Relaxed structures from a DFT study of B on C's site next to B on Si's site in SiC (P63mc)

They can include metastable forms and reference structures, such as a clean host or a free molecule. Learned potentials proposed many of the starting structures, and made any amorphous part.

A periodic cell (B2C199Si199, charge -1, net moment 1 μB), relaxed in DD-r2SCAN (15.1% exact exchange):
400
Lattice="15.3472 0 0 -7.6736 13.291 0 0 0 20.0951" pbc="T T T"
Si 3.064 0.005 0.005
Si 6.138 0.002 0.001
Si 9.208 0.002 0.001
Si 12.282 0.005 0.005
Si -1.51 2.642 0.036
Si 1.509 2.642 0.036
Si 4.594 2.656 0.007
Si 7.673 2.658 0.002
Si 10.752 2.656 0.007
Si -3.066 5.31 0.005
Si -0.001 5.312 0.002
Si 3.064 5.31 0.005
Si 6.137 5.316 0.003
Si 9.209 5.316 0.003
Si -4.605 7.974 0.002
Si -1.535 7.974 0.001
Si 1.534 7.974 0.001
Si 4.603 7.974 0.002
Si 7.673 7.979 0.003
Si -6.144 10.643 0.007
Si -3.072 10.635 0.002
Si -0.001 10.634 0.001
Si 3.071 10.635 0.002
Si 6.143 10.643 0.007
C 3.107 0 1.886
C 6.148 0 1.884
C 9.198 0 1.884
C 12.239 0 1.886
B -0.001 0.055 1.906
C -1.435 2.613 1.931
C 1.434 2.613 1.931
C 4.583 2.656 1.889
C 7.673 2.658 1.886
C 10.763 2.656 1.889
C -3.061 5.306 1.887
C -0.001 5.318 1.884
C 3.06 5.306 1.887
C 6.136 5.315 1.886
C 9.21 5.315 1.886
C -4.599 7.968 1.885
C -1.534 7.973 1.885
C 1.533 7.973 1.885
C 4.598 7.968 1.885
C 7.673 7.978 1.887
C -6.13 10.627 1.888
C -3.066 10.632 1.886
C -0.001 10.632 1.885
C 3.065 10.632 1.886
C 6.129 10.627 1.888
Si 3.024 1.764 2.518
Si 6.129 1.772 2.512
Si 9.217 1.772 2.512
Si 12.322 1.764 2.518
Si -1.519 4.407 2.514
Si 1.518 4.407 2.514
Si 4.597 4.425 2.512
Si 7.673 4.43 2.512
Si 10.749 4.425 2.512
Si -3.065 7.08 2.513
Si -0.001 7.084 2.512
Si 3.064 7.08 2.513
Si 6.138 7.089 2.512
Si 9.208 7.089 2.512
Si -4.603 9.745 2.513
Si -1.535 9.745 2.512
Si 1.534 9.745 2.512
Si 4.602 9.745 2.513
Si 7.673 9.761 2.514
Si -6.105 12.423 2.534
Si -3.058 12.41 2.512
Si -0.001 12.407 2.513
Si 3.057 12.41 2.512
Si 6.104 12.423 2.534
B -0.001 1.997 2.592
C -0.001 1.8 4.283
C 3.069 1.768 4.408
C 6.138 1.772 4.403
C 9.208 1.772 4.403
C 12.277 1.768 4.408
C -1.535 4.434 4.402
C 1.534 4.434 4.402
C 4.603 4.43 4.403
C 7.673 4.431 4.403
C 10.743 4.43 4.403
C -3.069 7.087 4.404
C -0.001 7.088 4.403
C 3.068 7.087 4.404
C 6.138 7.089 4.404
C 9.208 7.089 4.404
C -4.602 9.744 4.405
C -1.534 9.745 4.404
C 1.533 9.745 4.404
C 4.601 9.744 4.405
C 7.673 9.752 4.407
C -6.115 12.397 4.429
C -3.063 12.404 4.406
C -0.001 12.405 4.404
C 3.062 12.404 4.406
C 6.114 12.397 4.429
Si -0.001 0.022 4.956
Si 6.139 0 5.024
Si 9.207 0 5.024
Si -1.52 2.649 4.993
Si 1.519 2.649 4.993
Si 4.599 2.655 5.02
Si 7.673 2.658 5.021
Si 10.747 2.655 5.02
Si -3.067 5.314 5.02
Si -0.001 5.313 5.021
Si 3.066 5.314 5.02
Si 6.137 5.316 5.022
Si 9.209 5.316 5.022
Si -4.603 7.975 5.022
Si -1.535 7.973 5.022
Si 1.534 7.973 5.022
Si 4.602 7.975 5.022
Si 7.673 7.98 5.022
Si -6.135 10.637 5.028
Si -3.069 10.633 5.022
Si -0.001 10.632 5.023
Si 3.068 10.633 5.022
Si 6.134 10.637 5.028
Si -4.6 13.289 5.032
Si 4.599 13.289 5.032
C -0.001 0.012 6.876
C 3.075 0.002 6.916
C 6.14 0.001 6.91
C 9.207 0.001 6.91
C 12.271 0.002 6.916
C -1.531 2.656 6.893
C 1.53 2.656 6.893
C 4.604 2.658 6.907
C 7.673 2.659 6.908
C 10.742 2.658 6.907
C -3.07 5.316 6.907
C -0.001 5.317 6.907
C 3.069 5.316 6.907
C 6.138 5.317 6.908
C 9.208 5.317 6.908
C -4.605 7.974 6.909
C -1.535 7.974 6.908
C 1.534 7.974 6.908
C 4.604 7.974 6.909
C 7.673 7.974 6.908
C -6.138 10.63 6.913
C -3.069 10.633 6.909
C -0.001 10.633 6.909
C 3.068 10.633 6.909
C 6.137 10.63 6.913
Si 1.53 0.887 7.522
Si 4.604 0.887 7.538
Si 7.673 0.887 7.536
Si 10.742 0.887 7.538
Si 13.816 0.887 7.522
Si -0.001 3.541 7.526
Si 3.064 3.541 7.526
Si 6.137 3.544 7.534
Si 9.209 3.544 7.534
Si 12.282 3.541 7.526
Si -1.535 6.201 7.534
Si 1.534 6.201 7.534
Si 4.603 6.202 7.534
Si 7.673 6.203 7.535
Si 10.743 6.202 7.534
Si -3.07 8.861 7.535
Si -0.001 8.86 7.535
Si 3.069 8.861 7.535
Si 6.139 8.861 7.537
Si 9.207 8.861 7.537
Si -4.605 11.52 7.536
Si -1.535 11.52 7.536
Si 1.534 11.52 7.536
Si 4.604 11.52 7.536
Si 7.673 11.529 7.52
C 1.533 0.887 9.42
C 4.605 0.887 9.428
C 7.673 0.887 9.428
C 10.741 0.887 9.428
C 13.813 0.887 9.42
C -0.001 3.544 9.421
C 3.068 3.544 9.421
C 6.138 3.545 9.426
C 9.208 3.545 9.426
C 12.278 3.544 9.421
C -1.535 6.203 9.425
C 1.534 6.203 9.425
C 4.604 6.202 9.426
C 7.673 6.202 9.427
C 10.742 6.202 9.426
C -3.07 8.861 9.427
C -0.001 8.861 9.427
C 3.069 8.861 9.427
C 6.139 8.86 9.428
C 9.207 8.86 9.428
C -4.604 11.519 9.427
C -1.535 11.52 9.427
C 1.534 11.52 9.427
C 4.603 11.519 9.427
C 7.673 11.523 9.418
Si -0.001 0.002 10.041
Si 3.068 0.002 10.043
Si 6.139 0.001 10.048
Si 9.208 0.001 10.048
Si 12.278 0.001 10.043
Si -1.534 2.657 10.041
Si 1.533 2.657 10.041
Si 4.603 2.659 10.045
Si 7.673 2.659 10.047
Si 10.743 2.659 10.045
Si -3.07 5.315 10.044
Si -0.001 5.315 10.043
Si 3.069 5.315 10.044
Si 6.138 5.317 10.047
Si 9.208 5.317 10.047
Si -4.605 7.974 10.047
Si -1.535 7.974 10.047
Si 1.534 7.974 10.047
Si 4.604 7.974 10.047
Si 7.673 7.975 10.048
Si -6.141 10.635 10.043
Si -3.07 10.633 10.047
Si -0.001 10.633 10.047
Si 3.069 10.633 10.047
Si 6.14 10.635 10.043
C -0.001 0.001 11.927
C 3.069 0.001 11.929
C 6.139 0.001 11.932
C 9.207 0.001 11.932
C 12.277 0.001 11.929
C -1.535 2.659 11.927
C 1.534 2.659 11.927
C 4.604 2.66 11.93
C 7.673 2.659 11.932
C 10.743 2.66 11.93
C -3.07 5.316 11.93
C -0.001 5.317 11.929
C 3.069 5.317 11.93
C 6.138 5.317 11.932
C 9.208 5.317 11.932
C -4.605 7.974 11.932
C -1.535 7.975 11.931
C 1.534 7.975 11.931
C 4.603 7.974 11.932
C 7.673 7.974 11.932
C -6.14 10.633 11.928
C -3.07 10.633 11.931
C -0.001 10.633 11.932
C 3.069 10.633 11.931
C 6.139 10.633 11.928
Si -0.001 1.773 12.556
Si 3.069 1.773 12.558
Si 6.138 1.773 12.561
Si 9.208 1.773 12.561
Si 12.278 1.773 12.558
Si -1.535 4.431 12.558
Si 1.534 4.431 12.558
Si 4.603 4.431 12.561
Si 7.673 4.431 12.561
Si 10.743 4.431 12.561
Si -3.07 7.088 12.561
Si -0.001 7.088 12.56
Si 3.069 7.088 12.561
Si 6.138 7.089 12.561
Si 9.208 7.089 12.561
Si -4.605 9.747 12.559
Si -1.535 9.747 12.56
Si 1.534 9.747 12.56
Si 4.604 9.747 12.559
Si 7.673 9.748 12.559
Si -6.14 12.406 12.557
Si -3.07 12.405 12.558
Si -0.001 12.405 12.561
Si 3.069 12.405 12.558
Si 6.139 12.406 12.557
C -0.001 1.774 14.445
C 3.069 1.773 14.447
C 12.277 1.773 14.447
C -1.535 4.432 14.446
C 1.534 4.432 14.447
C -0.001 7.089 14.45
C -4.604 9.747 14.448
C 4.603 9.747 14.448
C 7.673 9.747 14.449
C -6.139 12.405 14.446
C -3.069 12.405 14.447
C 3.068 12.405 14.447
C 6.138 12.405 14.446
C 6.138 1.773 14.452
C 9.208 1.773 14.452
C 4.603 4.431 14.451
C 7.673 4.431 14.451
C 10.743 4.431 14.451
C -3.07 7.088 14.451
C 3.069 7.088 14.451
C 6.138 7.089 14.451
C 9.208 7.089 14.451
C -1.535 9.747 14.45
C 1.534 9.747 14.45
C -0.001 12.405 14.45
Si -0.001 0.001 15.07
Si 3.07 0 15.069
Si 6.138 0 15.072
Si 9.208 0 15.072
Si 12.276 0 15.069
Si -1.534 2.661 15.068
Si 1.533 2.661 15.068
Si 4.601 2.659 15.075
Si 7.673 2.659 15.074
Si 10.745 2.659 15.075
Si -3.069 5.315 15.075
Si -0.001 5.316 15.072
Si 3.068 5.315 15.075
Si 6.138 5.317 15.074
Si 9.208 5.317 15.074
Si -4.605 7.975 15.073
Si -1.535 7.975 15.073
Si 1.534 7.975 15.073
Si 4.604 7.975 15.073
Si 7.673 7.976 15.073
Si -6.139 10.634 15.071
Si -3.07 10.634 15.072
Si -0.001 10.633 15.073
Si 3.069 10.633 15.072
Si 6.138 10.634 15.071
C -0.001 0.003 16.948
C 3.072 -0.001 16.947
C 12.274 -0.001 16.947
C -1.534 2.663 16.946
C 1.533 2.663 16.946
C 6.139 0 16.955
C 9.207 0 16.955
C 4.601 2.66 16.959
C 7.673 2.659 16.957
C 10.746 2.66 16.959
C -3.069 5.315 16.959
C -0.001 5.317 16.955
C 3.068 5.315 16.959
C 6.138 5.317 16.957
C 9.208 5.317 16.957
C -4.605 7.975 16.956
C -1.535 7.975 16.956
C 1.534 7.975 16.956
C 4.603 7.975 16.956
C 7.673 7.976 16.956
C -6.138 10.633 16.951
C -3.07 10.633 16.955
C -0.001 10.633 16.956
C 3.069 10.633 16.955
C 6.137 10.633 16.951
Si 1.539 0.892 17.576
Si 4.602 0.886 17.586
Si 7.673 0.886 17.585
Si 10.744 0.886 17.586
Si 13.807 0.892 17.576
Si -0.001 3.542 17.587
Si 3.061 3.541 17.596
Si 6.136 3.544 17.589
Si 9.21 3.544 17.589
Si 12.285 3.541 17.596
Si -1.534 6.202 17.587
Si 1.533 6.202 17.587
Si 4.602 6.202 17.588
Si 7.673 6.204 17.588
Si 10.744 6.202 17.588
Si -3.07 8.862 17.586
Si -0.001 8.861 17.586
Si 3.069 8.862 17.586
Si 6.138 8.864 17.587
Si 9.208 8.864 17.587
Si -4.606 11.522 17.585
Si -1.536 11.52 17.586
Si 1.535 11.52 17.586
Si 4.605 11.522 17.585
Si 7.673 11.521 17.583
C 1.548 0.897 19.444
C 13.798 0.897 19.444
C 4.605 0.886 19.473
C 7.673 0.887 19.473
C 10.741 0.886 19.473
C -0.001 3.544 19.472
C 3.055 3.538 19.49
C 6.135 3.543 19.478
C 9.211 3.543 19.478
C 12.291 3.538 19.49
C -1.534 6.203 19.475
C 1.533 6.203 19.475
C 4.601 6.201 19.476
C 7.673 6.203 19.477
C 10.745 6.201 19.476
C -3.069 8.861 19.475
C -0.001 8.861 19.475
C 3.068 8.861 19.475
C 6.137 8.863 19.476
C 9.209 8.863 19.476
C -4.605 11.521 19.474
C -1.535 11.519 19.474
C 1.534 11.519 19.474
C 4.604 11.521 19.474
C 7.673 11.517 19.462
Si -0.001 0.028 20.076

A periodic cell (B2C199Si199, charge -2), relaxed in DD-r2SCAN (15.1% exact exchange):
400
Lattice="15.3472 0 0 -7.6736 13.291 0 0 0 20.0951" pbc="T T T"
Si -0.001 0.019 0.038
Si 3.058 0.007 0.01
Si 6.136 0.003 0.003
Si 9.21 0.003 0.003
Si 12.288 0.007 0.01
Si 4.593 2.657 0.008
Si 7.673 2.658 0.003
Si 10.753 2.657 0.008
Si -3.066 5.309 0.008
Si -0.001 5.307 0.008
Si 3.065 5.309 0.008
Si 6.136 5.315 0.003
Si 9.21 5.315 0.003
Si -1.536 7.973 0.003
Si 1.535 7.973 0.003
Si 4.604 7.974 0.004
Si 7.673 7.978 0.003
Si 10.742 7.974 0.004
Si -3.075 10.636 0.004
Si -0.001 10.634 0.003
Si 3.074 10.636 0.004
Si 6.147 10.642 0.011
Si 9.199 10.642 0.011
Si -1.513 2.639 0.052
Si 1.512 2.639 0.052
C 6.146 0 1.885
C 9.2 0 1.885
B -0.001 0.162 1.95
C -1.457 2.638 1.926
C 1.456 2.638 1.926
C 4.587 2.656 1.889
C 7.673 2.658 1.886
C 10.759 2.656 1.889
C -3.063 5.314 1.888
C -0.001 5.322 1.885
C 3.062 5.314 1.888
C 6.136 5.315 1.886
C 9.21 5.315 1.886
C -4.6 7.97 1.886
C -1.534 7.975 1.886
C 1.533 7.975 1.886
C 4.598 7.97 1.886
C 7.673 7.975 1.887
C -6.13 10.623 1.888
C -3.067 10.633 1.886
C -0.001 10.633 1.886
C 3.066 10.633 1.886
C 6.129 10.623 1.888
C -4.574 13.289 1.886
C 4.573 13.289 1.886
B -0.001 1.829 2.525
Si 3.012 1.77 2.508
Si 6.127 1.773 2.51
Si 9.219 1.773 2.51
Si 12.334 1.77 2.508
Si -1.519 4.397 2.508
Si 1.518 4.397 2.508
Si 4.594 4.426 2.509
Si 7.673 4.43 2.51
Si 10.752 4.426 2.509
Si -3.067 7.081 2.511
Si -0.001 7.082 2.511
Si 3.066 7.081 2.511
Si 6.137 7.09 2.51
Si 9.209 7.09 2.51
Si -4.609 9.749 2.51
Si -1.537 9.747 2.511
Si 1.536 9.747 2.511
Si 4.608 9.749 2.51
Si 7.673 9.762 2.509
Si -6.151 12.435 2.511
Si -3.069 12.413 2.51
Si -0.001 12.409 2.511
Si 3.068 12.413 2.51
Si 6.15 12.435 2.511
C -0.001 1.797 4.317
C 3.065 1.77 4.405
C 6.137 1.773 4.403
C 9.209 1.773 4.403
C 12.281 1.77 4.405
C -1.535 4.436 4.403
C 1.534 4.436 4.403
C 4.602 4.43 4.403
C 7.673 4.431 4.403
C 10.744 4.43 4.403
C -3.07 7.089 4.404
C -0.001 7.09 4.404
C 3.069 7.089 4.404
C 6.138 7.089 4.403
C 9.208 7.089 4.403
C -4.603 9.744 4.404
C -1.535 9.747 4.404
C 1.534 9.747 4.404
C 4.602 9.744 4.404
C 7.673 9.75 4.405
C -6.119 12.396 4.424
C -3.065 12.405 4.405
C -0.001 12.406 4.404
C 3.064 12.405 4.405
C 6.118 12.396 4.424
Si -0.001 0.032 4.953
Si 3.065 -0.001 5.021
Si 6.136 0 5.02
Si 9.21 0 5.02
Si 12.282 -0.001 5.021
Si -1.504 2.647 4.987
Si 1.503 2.647 4.987
Si 4.592 2.654 5.015
Si 7.673 2.657 5.018
Si 10.754 2.654 5.015
Si -3.063 5.313 5.017
Si -0.001 5.311 5.016
Si 3.062 5.313 5.017
Si 6.136 5.316 5.019
Si 9.211 5.316 5.019
Si -4.603 7.976 5.02
Si -1.535 7.974 5.02
Si 1.534 7.974 5.02
Si 4.602 7.976 5.02
Si 7.673 7.981 5.019
Si -6.137 10.643 5.021
Si -3.072 10.635 5.019
Si -0.001 10.634 5.02
Si 3.071 10.635 5.019
Si 6.136 10.643 5.021
C -0.001 0.007 6.884
C 3.073 0.002 6.913
C 6.139 0.001 6.909
C 9.207 0.001 6.909
C 12.273 0.002 6.913
C -1.533 2.659 6.897
C 1.532 2.659 6.897
C 4.604 2.659 6.906
C 7.673 2.659 6.907
C 10.743 2.659 6.906
C -3.07 5.317 6.907
C -0.001 5.318 6.907
C 3.069 5.317 6.907
C 6.138 5.317 6.907
C 9.208 5.317 6.907
C -4.605 7.974 6.909
C -1.535 7.975 6.908
C 1.534 7.975 6.908
C 4.604 7.974 6.909
C 7.673 7.974 6.908
C -3.07 10.633 6.908
C -0.001 10.634 6.908
C 3.069 10.633 6.908
C 6.138 10.63 6.912
C 9.208 10.63 6.912
Si 1.528 0.888 7.52
Si 4.601 0.888 7.534
Si 7.673 0.887 7.533
Si 10.745 0.888 7.534
Si 13.818 0.888 7.52
Si -0.001 3.539 7.524
Si 3.062 3.54 7.525
Si 6.136 3.544 7.531
Si 9.21 3.544 7.531
Si 12.284 3.54 7.525
Si -1.534 6.201 7.531
Si 1.533 6.201 7.531
Si 4.602 6.202 7.532
Si 7.673 6.203 7.532
Si 10.744 6.202 7.532
Si -3.071 8.862 7.533
Si -0.001 8.861 7.533
Si 3.07 8.862 7.533
Si 6.139 8.863 7.534
Si 9.207 8.863 7.534
Si -4.607 11.522 7.532
Si -1.536 11.52 7.533
Si 1.535 11.52 7.533
Si 4.606 11.522 7.532
Si 7.673 11.531 7.519
C 1.534 0.887 9.421
C 4.605 0.888 9.428
C 7.673 0.887 9.427
C 10.741 0.888 9.428
C 13.812 0.887 9.421
C -0.001 3.545 9.423
C 3.069 3.545 9.423
C 6.138 3.545 9.426
C 9.208 3.545 9.426
C 12.277 3.545 9.423
C -1.535 6.203 9.426
C 1.534 6.203 9.426
C 4.604 6.203 9.426
C 7.673 6.202 9.426
C 10.742 6.203 9.426
C -3.07 8.861 9.426
C -0.001 8.861 9.427
C 3.069 8.861 9.426
C 6.139 8.86 9.428
C 9.207 8.86 9.428
C -4.604 11.519 9.426
C -1.535 11.52 9.427
C 1.534 11.52 9.427
C 4.603 11.519 9.426
C 7.673 11.522 9.42
Si -0.001 0.002 10.04
Si 3.067 0.002 10.042
Si 6.138 0.002 10.046
Si 9.208 0.002 10.046
Si 12.279 0.002 10.042
Si -1.534 2.658 10.041
Si 1.533 2.658 10.041
Si 4.602 2.659 10.044
Si 7.673 2.659 10.045
Si 10.744 2.659 10.044
Si -3.07 5.315 10.043
Si -0.001 5.315 10.043
Si 3.069 5.315 10.044
Si 6.138 5.317 10.045
Si 9.208 5.317 10.045
Si -4.605 7.975 10.046
Si -1.536 7.974 10.045
Si 1.535 7.974 10.045
Si 4.604 7.975 10.046
Si 7.673 7.975 10.046
Si -6.141 10.635 10.042
Si -3.071 10.634 10.045
Si -0.001 10.634 10.046
Si 3.07 10.634 10.045
Si 6.14 10.635 10.042
C -0.001 0.001 11.927
C 3.069 0.001 11.929
C 6.139 0.001 11.931
C 9.207 0.001 11.931
C 12.277 0.001 11.929
C -1.535 2.659 11.928
C 1.534 2.659 11.928
C 4.604 2.659 11.931
C 7.673 2.659 11.932
C 10.742 2.659 11.931
C -3.07 5.317 11.93
C -0.001 5.317 11.929
C 3.069 5.317 11.93
C 6.138 5.317 11.931
C 9.208 5.317 11.931
C -4.604 7.975 11.931
C -1.535 7.975 11.931
C 1.534 7.975 11.931
C 4.603 7.975 11.931
C 7.673 7.974 11.932
C -6.14 10.633 11.929
C -3.07 10.633 11.93
C -0.001 10.633 11.931
C 3.069 10.633 11.93
C 6.139 10.633 11.929
Si -0.001 1.772 12.558
Si 3.068 1.773 12.559
Si 6.138 1.773 12.561
Si 9.209 1.773 12.561
Si 12.278 1.773 12.559
Si -1.535 4.43 12.559
Si 1.534 4.43 12.559
Si 4.603 4.431 12.561
Si 7.673 4.431 12.561
Si 10.743 4.431 12.561
Si -3.07 7.088 12.561
Si -0.001 7.088 12.56
Si 3.069 7.088 12.561
Si 6.138 7.089 12.561
Si 9.208 7.089 12.561
Si -4.605 9.748 12.559
Si -1.536 9.747 12.56
Si 1.534 9.747 12.56
Si 4.604 9.748 12.559
Si 7.673 9.748 12.56
Si -6.14 12.406 12.558
Si -3.071 12.406 12.559
Si -0.001 12.406 12.561
Si 3.07 12.406 12.559
Si 6.139 12.406 12.558
C -0.001 1.773 14.446
C 3.069 1.773 14.448
C 12.277 1.773 14.448
C -1.535 4.432 14.447
C 1.534 4.432 14.447
C -4.604 9.747 14.448
C 4.603 9.747 14.448
C 7.673 9.747 14.449
C -6.139 12.405 14.446
C -3.069 12.405 14.447
C -0.001 12.405 14.45
C 3.068 12.405 14.447
C 6.138 12.405 14.446
C 6.138 1.773 14.451
C 9.208 1.773 14.451
C 4.603 4.431 14.451
C 7.673 4.431 14.451
C 10.743 4.431 14.451
C -3.07 7.088 14.451
C -0.001 7.089 14.45
C 3.069 7.088 14.451
C 6.138 7.089 14.451
C 9.208 7.089 14.451
C -1.535 9.747 14.45
C 1.534 9.747 14.45
Si -0.001 0.001 15.075
Si 3.069 0 15.073
Si 6.138 0 15.074
Si 9.209 0 15.074
Si 12.277 0 15.073
Si -1.534 2.659 15.073
Si 1.533 2.659 15.073
Si 4.601 2.658 15.076
Si 7.673 2.659 15.075
Si 10.745 2.658 15.076
Si -3.069 5.315 15.076
Si -0.001 5.315 15.075
Si 3.068 5.315 15.076
Si 6.138 5.317 15.075
Si 9.208 5.317 15.075
Si -4.604 7.975 15.074
Si -1.535 7.974 15.074
Si 1.534 7.974 15.074
Si 4.603 7.975 15.074
Si 7.673 7.976 15.074
Si -6.139 10.635 15.074
Si -3.071 10.634 15.074
Si -0.001 10.633 15.074
Si 3.069 10.634 15.074
Si 6.138 10.635 15.074
C -0.001 0.002 16.95
C 3.071 -0.001 16.948
C 12.275 -0.001 16.949
C -1.534 2.661 16.948
C 1.533 2.661 16.948
C 6.138 0 16.955
C 9.208 0 16.955
C 4.601 2.659 16.958
C 7.673 2.659 16.956
C 10.745 2.659 16.958
C -3.069 5.315 16.958
C -0.001 5.316 16.956
C 3.068 5.315 16.958
C 6.138 5.316 16.956
C 9.208 5.316 16.956
C -4.604 7.974 16.956
C -1.535 7.975 16.956
C 1.534 7.975 16.956
C 4.603 7.974 16.956
C 7.673 7.975 16.955
C -6.138 10.633 16.951
C -3.07 10.633 16.955
C -0.001 10.633 16.956
C 3.069 10.633 16.955
C 6.137 10.633 16.951
Si 1.536 0.89 17.589
Si 4.601 0.886 17.589
Si 7.673 0.886 17.587
Si 10.746 0.886 17.589
Si 13.81 0.89 17.589
Si -0.001 3.539 17.596
Si 3.061 3.54 17.599
Si 6.136 3.543 17.59
Si 9.211 3.543 17.59
Si 12.285 3.54 17.599
Si -1.534 6.201 17.59
Si 1.533 6.201 17.59
Si 4.602 6.202 17.589
Si 7.673 6.203 17.588
Si 10.745 6.202 17.589
Si -3.07 8.861 17.588
Si -0.001 8.861 17.587
Si 3.069 8.862 17.588
Si 6.138 8.864 17.589
Si 9.208 8.864 17.589
Si -4.607 11.522 17.589
Si -1.536 11.52 17.587
Si 1.535 11.52 17.587
Si 4.606 11.522 17.589
Si 7.673 11.522 17.592
C 1.545 0.894 19.451
C 4.605 0.886 19.473
C 7.673 0.886 19.474
C 10.741 0.886 19.473
C 13.801 0.894 19.451
C -0.001 3.542 19.476
C 3.058 3.54 19.486
C 6.136 3.543 19.477
C 9.21 3.543 19.477
C 12.288 3.54 19.486
C -1.534 6.203 19.475
C 1.533 6.203 19.475
C 4.601 6.201 19.476
C 7.673 6.202 19.476
C 10.745 6.201 19.476
C -3.069 8.861 19.475
C -0.001 8.861 19.475
C 3.068 8.861 19.475
C 6.137 8.861 19.475
C 9.209 8.861 19.475
C -4.605 11.52 19.474
C -1.535 11.519 19.475
C 1.534 11.519 19.475
C 4.604 11.52 19.474
C 7.673 11.516 19.463
